Relaxed structures from a DFT study of atomic Cl adsorbed on Ni/Si-terminated NiSi(111) precovered with 2.6 Si per nm²

They can include metastable forms and reference structures, such as a clean host or a free molecule. Learned potentials proposed many of the starting structures, and made any amorphous part.

A slab (ClNi42Si51), relaxed in rev-vdW-DF2 with the first 51 atoms held:
94
Lattice="12.2077 0 0 -3.6401 9.4845 0 0 0 25" pbc="T T F"
Si 10.925 0.632 6
Si 5.643 3.794 6
Si 0.36 6.955 6
Ni 10.224 2.833 6.214
Ni 4.942 5.995 6.214
Ni -0.341 9.156 6.214
Si 5.426 0.475 6.349
Si 0.144 3.637 6.349
Si 7.069 6.798 6.349
Si 1.746 1.488 6.425
Si 8.671 4.65 6.425
Si 3.389 7.811 6.425
Ni 3.874 2.291 6.56
Ni -1.409 5.453 6.56
Ni 5.516 8.614 6.56
Si 8.455 1.331 6.774
Si 3.172 4.492 6.774
Si -2.11 7.654 6.774
Ni 6.365 2.25 7.511
Ni 1.083 5.412 7.511
Ni 8.008 8.573 7.511
Ni -0.119 1.743 7.78
Ni 6.806 4.905 7.78
Ni 1.523 8.066 7.78
Si 9.998 2.662 8.517
Si 4.716 5.824 8.517
Si -0.567 8.985 8.517
Ni 2.372 1.702 8.731
Ni 9.297 4.863 8.731
Ni 4.015 8.025 8.731
Si 6.102 0.357 8.942
Si 4.499 2.505 8.866
Si 0.82 3.518 8.942
Si -0.783 5.667 8.866
Si 7.745 6.68 8.942
Si 6.142 8.828 8.866
Ni 8.229 1.16 9.077
Ni 2.947 4.321 9.077
Ni -2.336 7.483 9.077
Si 0.603 0.2 9.291
Si 7.528 3.361 9.291
Si 2.246 6.522 9.291
Ni 10.721 1.119 10.028
Ni 5.438 4.28 10.028
Ni 0.156 7.441 10.028
Ni 4.236 0.612 10.296
Ni -1.046 3.773 10.296
Ni 5.879 6.934 10.296
Si 2.147 1.531 11.033
Si 9.072 4.692 11.033
Si 3.789 7.854 11.033
Ni 6.731 0.568 11.229
Ni 1.453 3.732 11.238
Ni 8.39 6.882 11.203
Si 8.855 1.332 11.405
Si 5.192 2.387 11.442
Si 3.588 4.518 11.434
Si -1.692 7.681 11.438
Si 6.827 8.698 11.441
Si -0.114 5.538 11.467
Ni 0.384 0.017 11.605
Ni 7.313 3.201 11.632
Ni 2.021 6.343 11.608
Si -0.292 2.229 11.787
Si 6.602 5.399 11.788
Si 1.326 8.553 11.797
Ni 9.813 3.102 12.462
Ni 4.497 6.316 12.561
Ni -0.785 9.48 12.562
Ni 3.334 2.556 12.811
Ni 4.964 8.887 12.817
Ni -1.965 5.724 12.877
Si 8.163 6.676 13.482
Si 6.555 0.332 13.553
Si 1.257 3.497 13.567
Ni 5.743 2.468 13.727
Ni 0.428 5.614 13.74
Ni 7.355 8.797 13.725
Si 9.601 1.209 14.002
Ni -0.433 1.803 13.986
Si 7.915 2.938 14.025
Si 4.331 4.346 14.021
Ni 6.515 4.974 13.99
Si 2.592 6.066 13.993
Si -0.966 7.52 14.035
Ni 1.209 8.135 13.995
Si -2.691 9.24 14.004
Si 4.208 0.866 14.338
Si -1.155 3.987 14.319
Si 5.842 7.184 14.354
Si 2.036 1.679 14.886
Si 8.933 4.896 14.914
Si 3.663 7.991 14.888
Cl 8.851 5.795 16.809

A slab (ClNi42Si51), relaxed in rev-vdW-DF2 with the first 51 atoms held:
94
Lattice="12.2077 0 0 -3.6401 9.4845 0 0 0 25" pbc="T T F"
Si 10.925 0.632 6
Si 5.643 3.794 6
Si 0.36 6.955 6
Ni 10.224 2.833 6.214
Ni 4.942 5.995 6.214
Ni -0.341 9.156 6.214
Si 5.426 0.475 6.349
Si 0.144 3.637 6.349
Si 7.069 6.798 6.349
Si 1.746 1.488 6.425
Si 8.671 4.65 6.425
Si 3.389 7.811 6.425
Ni 3.874 2.291 6.56
Ni -1.409 5.453 6.56
Ni 5.516 8.614 6.56
Si 8.455 1.331 6.774
Si 3.172 4.492 6.774
Si -2.11 7.654 6.774
Ni 6.365 2.25 7.511
Ni 1.083 5.412 7.511
Ni 8.008 8.573 7.511
Ni -0.119 1.743 7.78
Ni 6.806 4.905 7.78
Ni 1.523 8.066 7.78
Si 9.998 2.662 8.517
Si 4.716 5.824 8.517
Si -0.567 8.985 8.517
Ni 2.372 1.702 8.731
Ni 9.297 4.863 8.731
Ni 4.015 8.025 8.731
Si 6.102 0.357 8.942
Si 4.499 2.505 8.866
Si 0.82 3.518 8.942
Si -0.783 5.667 8.866
Si 7.745 6.68 8.942
Si 6.142 8.828 8.866
Ni 8.229 1.16 9.077
Ni 2.947 4.321 9.077
Ni -2.336 7.483 9.077
Si 0.603 0.2 9.291
Si 7.528 3.361 9.291
Si 2.246 6.522 9.291
Ni 10.721 1.119 10.028
Ni 5.438 4.28 10.028
Ni 0.156 7.441 10.028
Ni 4.236 0.612 10.296
Ni -1.046 3.773 10.296
Ni 5.879 6.934 10.296
Si 2.147 1.531 11.033
Si 9.072 4.692 11.033
Si 3.789 7.854 11.033
Ni 6.745 0.569 11.203
Ni 1.464 3.728 11.221
Ni 8.383 6.887 11.228
Si 8.883 1.356 11.431
Si 5.199 2.381 11.421
Si 3.596 4.532 11.417
Si -0.081 5.547 11.432
Si -1.688 7.681 11.432
Si 6.837 8.706 11.432
Ni 0.388 0.019 11.619
Ni 7.325 3.166 11.588
Ni 2.047 6.342 11.621
Si -0.315 2.233 11.793
Si 6.608 5.376 11.797
Si 1.337 8.556 11.786
Ni 9.781 3.164 12.572
Ni 4.526 6.314 12.624
Ni -0.778 9.477 12.563
Ni 3.334 2.538 12.784
Ni -1.937 5.715 12.796
Ni 4.983 8.889 12.788
Si 6.558 0.328 13.511
Si 1.296 3.486 13.538
Si 8.18 6.645 13.522
Ni 5.726 2.451 13.706
Ni 0.459 5.614 13.713
Ni 7.364 8.775 13.741
Si 4.292 4.313 13.94
Si 9.605 1.187 14.019
Ni -0.417 1.794 13.987
Si 7.876 2.898 14.004
Ni 6.479 4.976 13.989
Si 2.605 6.098 14.027
Si -0.956 7.494 14.015
Ni 1.217 8.119 13.987
Si -2.678 9.208 14.003
Si 4.217 0.849 14.345
Si -1.044 4.003 14.339
Si 5.828 7.256 14.421
Si 8.997 4.815 14.813
Si 2.04 1.649 14.862
Si 3.624 8.073 14.943
Cl 6.149 6.103 16.29

A slab (ClNi42Si51), relaxed in rev-vdW-DF2 with the first 51 atoms held:
94
Lattice="12.2077 0 0 -3.6401 9.4845 0 0 0 25" pbc="T T F"
Si 10.925 0.632 6
Si 5.643 3.794 6
Si 0.36 6.955 6
Ni 10.224 2.833 6.214
Ni 4.942 5.995 6.214
Ni -0.341 9.156 6.214
Si 5.426 0.475 6.349
Si 0.144 3.637 6.349
Si 7.069 6.798 6.349
Si 1.746 1.488 6.425
Si 8.671 4.65 6.425
Si 3.389 7.811 6.425
Ni 3.874 2.291 6.56
Ni -1.409 5.453 6.56
Ni 5.516 8.614 6.56
Si 8.455 1.331 6.774
Si 3.172 4.492 6.774
Si -2.11 7.654 6.774
Ni 6.365 2.25 7.511
Ni 1.083 5.412 7.511
Ni 8.008 8.573 7.511
Ni -0.119 1.743 7.78
Ni 6.806 4.905 7.78
Ni 1.523 8.066 7.78
Si 9.998 2.662 8.517
Si 4.716 5.824 8.517
Si -0.567 8.985 8.517
Ni 2.372 1.702 8.731
Ni 9.297 4.863 8.731
Ni 4.015 8.025 8.731
Si 6.102 0.357 8.942
Si 4.499 2.505 8.866
Si 0.82 3.518 8.942
Si -0.783 5.667 8.866
Si 7.745 6.68 8.942
Si 6.142 8.828 8.866
Ni 8.229 1.16 9.077
Ni 2.947 4.321 9.077
Ni -2.336 7.483 9.077
Si 0.603 0.2 9.291
Si 7.528 3.361 9.291
Si 2.246 6.522 9.291
Ni 10.721 1.119 10.028
Ni 5.438 4.28 10.028
Ni 0.156 7.441 10.028
Ni 4.236 0.612 10.296
Ni -1.046 3.773 10.296
Ni 5.879 6.934 10.296
Si 2.147 1.531 11.033
Si 9.072 4.692 11.033
Si 3.789 7.854 11.033
Ni 6.733 0.574 11.243
Ni 1.465 3.731 11.224
Ni 8.378 6.883 11.213
Si 8.854 1.362 11.445
Si 3.593 4.514 11.431
Si -1.698 7.675 11.424
Si 6.826 8.704 11.436
Si 5.211 2.388 11.459
Si -0.106 5.53 11.468
Ni 0.384 0.015 11.605
Ni 7.332 3.196 11.612
Ni 2.02 6.342 11.612
Si -0.276 2.231 11.778
Si 6.597 5.381 11.787
Si 1.317 8.55 11.793
Ni 9.862 3.131 12.476
Ni 4.49 6.311 12.566
Ni -0.794 9.461 12.55
Ni 3.34 2.542 12.81
Ni -1.96 5.729 12.848
Ni 4.969 8.872 12.805
Si 6.544 0.318 13.539
Si 1.247 3.491 13.545
Si 8.184 6.655 13.52
Ni 7.352 8.79 13.722
Ni 5.744 2.449 13.789
Ni 0.411 5.609 13.761
Si 9.579 1.236 13.964
Ni -0.43 1.799 13.975
Si 4.324 4.332 14.008
Ni 6.502 4.976 13.982
Si 2.583 6.046 13.998
Si -0.988 7.511 14.046
Ni 1.198 8.132 13.995
Si -2.694 9.26 14.002
Si 8.762 4.353 14.149
Si 4.17 0.854 14.334
Si 5.845 7.184 14.344
Si -1.095 3.985 14.48
Si 2.011 1.705 14.912
Si 3.666 7.973 14.867
Si 7.675 2.398 14.952
Cl 7.476 2.172 17.017
